Relaxed structures: I41/amd ScVO4(110) on Pnma CaSc2O4(001)

2 cells of ScVO4(110) on 2 of CaSc2O4(001), with [001] along [010]; the film is strained by +2.6% and −1.7% in the plane and −0.1% along its normal. The learned potential PET-MAD placed the film on the substrate, for up to three pairs of terminations. DFT then relaxed up to 6 Å on each side of the interface, with the rest of the substrate held and the rest of the film rigid, and the same atoms of each slab alone.

The interface (16 Ca, 128 O, 48 Sc and 16 V atoms), relaxed in r2SCAN+rVV10:
208
Lattice="6.2789 0 0 0 9.4215 0 0 0 53.76" pbc="T T F"
O 2.358 0.22 6.544
O 5.497 0.22 6.544
O 0.786 6.764 7.125
O 3.925 6.764 7.125
Ca 2.357 2.308 7.301
Ca 5.496 2.308 7.301
Sc 0.788 8.822 7.456
Sc 3.927 8.822 7.456
Sc 2.356 5.635 7.602
Sc 5.495 5.635 7.602
O 0.786 4.053 7.655
O 3.926 4.053 7.655
O 0.786 1.339 8.65
O 3.926 1.339 8.65
O 2.355 8.338 9.075
O 5.494 8.338 9.075
O 2.356 5.462 9.594
O 5.495 5.462 9.594
Sc 2.356 0.749 9.997
Sc 5.496 0.749 9.997
Sc 0.787 4.044 10.005
Sc 3.926 4.044 10.005
Ca 0.785 7.195 10.389
Ca 3.925 7.195 10.389
O 2.355 2.816 10.683
O 5.495 2.816 10.683
O 0.786 0.238 11.208
O 3.926 0.238 11.208
O 0.785 4.907 11.897
O 3.924 4.907 11.897
O 2.355 7.46 12.379
O 5.494 7.46 12.379
Ca 0.785 2.409 12.595
Ca 3.924 2.409 12.595
Sc 0.785 8.754 13.05
Sc 3.924 8.754 13.05
Sc 2.355 5.465 13.106
Sc 5.494 5.465 13.106
O 2.355 0.754 13.45
O 5.494 0.754 13.45
O 2.355 3.539 14.034
O 5.494 3.539 14.034
O 0.785 5.883 14.556
O 3.924 5.883 14.556
O 0.785 8.667 15.139
O 3.924 8.667 15.139
Sc 2.355 0.668 15.54
Sc 5.494 0.668 15.54
Sc 0.785 3.957 15.483
Sc 3.924 3.957 15.483
Ca 2.355 7.013 15.995
Ca 5.494 7.013 15.995
O 0.785 1.962 16.211
O 3.924 1.962 16.211
O 2.355 4.515 16.693
O 5.494 4.515 16.693
O 2.355 9.226 17.448
O 5.494 9.226 17.448
O 0.785 6.673 17.931
O 3.924 6.673 17.931
Ca 2.355 2.302 18.147
Ca 5.494 2.302 18.147
Sc 2.355 5.378 18.601
Sc 5.494 5.378 18.601
Sc 0.785 8.667 18.658
Sc 3.924 8.667 18.658
O 0.785 3.956 19.002
O 3.924 3.956 19.002
O 0.785 1.172 19.585
O 3.924 1.172 19.585
O 2.355 8.25 20.108
O 5.494 8.25 20.108
O 2.355 5.465 20.691
O 5.494 5.465 20.691
Sc 2.355 0.754 21.035
Sc 5.494 0.754 21.035
Sc 0.785 4.043 21.092
Sc 3.924 4.043 21.092
Ca 0.785 7.119 21.546
Ca 3.924 7.119 21.546
O 2.355 2.749 21.762
O 5.494 2.749 21.762
O 0.785 0.196 22.245
O 3.924 0.196 22.245
O 0.774 4.892 23.008
O 3.913 4.87 23.022
O 2.358 7.455 23.494
O 5.505 7.461 23.503
Ca 0.788 2.443 23.672
Ca 3.931 2.438 23.727
Sc 0.812 8.775 24.137
Sc 3.933 8.764 24.124
Sc 2.333 5.452 24.247
Sc 5.482 5.462 24.226
O 2.362 0.81 24.46
O 5.53 0.788 24.472
O 2.287 3.531 25.248
O 5.503 3.562 25.185
O 3.888 5.864 25.622
O 0.788 5.842 25.687
O 0.858 8.771 26.221
O 3.928 8.777 26.177
Sc 5.522 0.771 26.503
Sc 2.416 0.89 26.512
Sc 3.895 3.987 26.645
Sc 0.673 3.927 26.662
O 4.018 2.004 26.953
Ca 2.382 7.144 27.038
Ca 5.491 7.085 27.03
O 0.78 1.892 27.375
O 5.409 4.554 27.819
O 2.264 4.47 28.11
O 3.927 6.801 28.501
O 5.532 9.182 28.472
O 2.672 0.393 28.613
O 0.712 6.633 28.757
V 4.241 0.409 29.425
Sc 0.852 0.876 29.398
V 1.456 5.319 29.467
Sc 4.614 5.418 29.585
O 5.272 1.678 30.103
O 0.269 4.427 30.339
O 2.561 5.933 30.59
O 3.88 8.937 30.733
O 1.68 2.097 30.844
O 0.884 8.695 30.845
O 4.01 3.811 30.915
O 5.049 6.673 31.169
V 2.905 2.902 31.815
Sc 5.961 2.94 31.781
Sc 2.968 7.529 31.928
V 6.168 7.735 31.875
O 4.065 1.986 32.7
O 1.049 6.805 32.748
O 1.954 3.869 32.803
O 5.168 8.559 32.952
O 0.35 1.54 33.295
O 5.661 4.4 33.277
O 2.543 9.098 33.324
O 3.437 6.242 33.407
V 1.45 0.609 34.245
Sc 4.591 0.608 34.239
Sc 1.452 5.319 34.239
V 4.59 5.319 34.245
O 2.562 1.518 35.175
O 3.479 4.409 35.173
O 5.702 6.229 35.175
O 0.339 9.12 35.173
O 5.048 2.054 35.7
O 0.995 3.872 35.7
O 1.909 6.765 35.7
O 4.134 8.582 35.7
Sc 3.023 2.964 36.635
V 6.16 2.963 36.629
V 3.021 7.674 36.629
Sc 6.163 7.675 36.635
O 0.987 2.075 37.575
O 5.052 3.849 37.576
O 4.126 6.786 37.575
O 1.912 8.56 37.576
O 3.481 1.494 38.085
O 2.557 4.431 38.088
O 0.341 6.204 38.085
O 5.697 9.142 38.088
Sc 1.452 0.608 39.026
V 4.59 0.609 39.032
V 1.45 5.319 39.032
Sc 4.591 5.319 39.026
O 5.702 1.518 39.962
O 0.339 4.409 39.96
O 2.562 6.229 39.962
O 3.479 9.12 39.96
O 1.909 2.054 40.487
O 4.134 3.872 40.487
O 5.048 6.765 40.487
O 0.995 8.582 40.487
V 3.021 2.963 41.416
Sc 6.163 2.964 41.422
Sc 3.023 7.675 41.422
V 6.16 7.674 41.416
O 4.152 2.052 42.325
O 1.013 6.763 42.325
O 1.922 3.875 42.355
O 5.062 8.586 42.355
O 5.612 4.461 42.782
O 2.472 9.172 42.782
O 0.333 1.53 42.952
O 3.472 6.24 42.952
V 1.493 0.626 43.826
Sc 4.659 0.665 43.82
V 4.632 5.337 43.826
Sc 1.52 5.375 43.82
O 2.624 1.634 44.624
O 5.763 6.345 44.624
O 3.556 4.372 44.787
O 0.417 9.083 44.787
O 0.628 4.029 45.114
O 3.767 8.739 45.114
O 5.179 1.844 45.476
O 2.04 6.554 45.476
Sc 3.397 2.856 46.106
Sc 0.258 7.566 46.106
V 0.061 2.973 46.283
V 3.2 7.684 46.283
O 1.543 2.526 47.046
O 4.683 7.237 47.046
O 5.077 3.647 47.191
O 1.938 8.358 47.191

The strained slab of I41/amd ScVO4(110) alone (64 O, 16 Sc and 16 V atoms), relaxed in r2SCAN+rVV10:
96
Lattice="6.2789 0 0 0 9.4215 0 0 0 32" pbc="T T F"
O 2.564 4.593 6.662
O 5.703 9.305 6.658
O 2.964 1.013 6.792
O 6.104 5.723 6.794
V 4.443 0.572 7.562
V 1.304 5.282 7.566
Sc 1.102 0.682 7.715
Sc 4.242 5.393 7.716
O 5.604 1.703 8.36
O 2.466 6.413 8.363
O 0.742 4.24 8.749
O 3.881 8.951 8.745
O 4.091 3.883 9.058
O 0.95 8.595 9.057
O 1.865 1.912 9.21
O 5.005 6.622 9.21
V 2.997 2.919 10.008
Sc 6.111 2.888 10.016
Sc 2.975 7.6 10.017
V 6.137 7.631 10.008
O 4.152 2.006 10.88
O 1.012 6.719 10.882
O 2.021 3.792 11.06
O 5.158 8.503 11.059
O 0.339 1.492 11.5
O 5.708 4.377 11.477
O 3.478 6.203 11.501
O 2.568 9.087 11.476
V 1.472 0.584 12.41
Sc 4.612 0.583 12.403
Sc 1.473 5.294 12.403
V 4.611 5.295 12.41
O 2.584 1.493 13.339
O 3.5 4.384 13.338
O 5.723 6.204 13.339
O 0.361 9.095 13.338
O 5.069 2.029 13.865
O 1.016 3.847 13.865
O 1.93 6.74 13.865
O 4.156 8.557 13.865
Sc 3.045 2.939 14.8
V 6.181 2.938 14.794
V 3.042 7.649 14.794
Sc 6.184 7.65 14.8
O 1.008 2.05 15.74
O 5.073 3.824 15.74
O 4.147 6.761 15.74
O 1.934 8.535 15.74
O 3.502 1.468 16.25
O 0.363 6.179 16.25
O 2.579 4.406 16.252
O 5.718 9.117 16.252
Sc 1.473 0.583 17.191
V 4.611 0.584 17.197
V 1.472 5.295 17.197
Sc 4.612 5.294 17.191
O 5.723 1.493 18.126
O 0.361 4.384 18.125
O 2.584 6.204 18.126
O 3.5 9.095 18.125
O 1.93 2.029 18.652
O 4.156 3.847 18.652
O 5.069 6.74 18.652
O 1.016 8.557 18.652
V 3.042 2.938 19.581
Sc 6.184 2.939 19.587
Sc 3.045 7.65 19.587
V 6.181 7.649 19.581
O 4.174 2.027 20.49
O 1.944 3.85 20.52
O 1.034 6.738 20.49
O 5.083 8.561 20.52
O 5.633 4.436 20.947
O 2.494 9.147 20.947
O 0.354 1.505 21.117
O 3.494 6.215 21.117
V 1.514 0.601 21.99
Sc 4.681 0.639 21.985
V 4.654 5.312 21.99
Sc 1.541 5.35 21.985
O 2.645 1.609 22.789
O 5.785 6.32 22.789
O 3.578 4.347 22.952
O 0.438 9.058 22.952
O 0.649 4.004 23.279
O 3.789 8.714 23.279
O 5.2 1.819 23.64
O 2.061 6.529 23.64
Sc 3.419 2.831 24.271
Sc 0.279 7.541 24.271
V 0.082 2.948 24.448
V 3.222 7.659 24.448
O 1.565 2.501 25.211
O 4.704 7.212 25.211
O 5.099 3.623 25.356
O 1.96 8.333 25.356
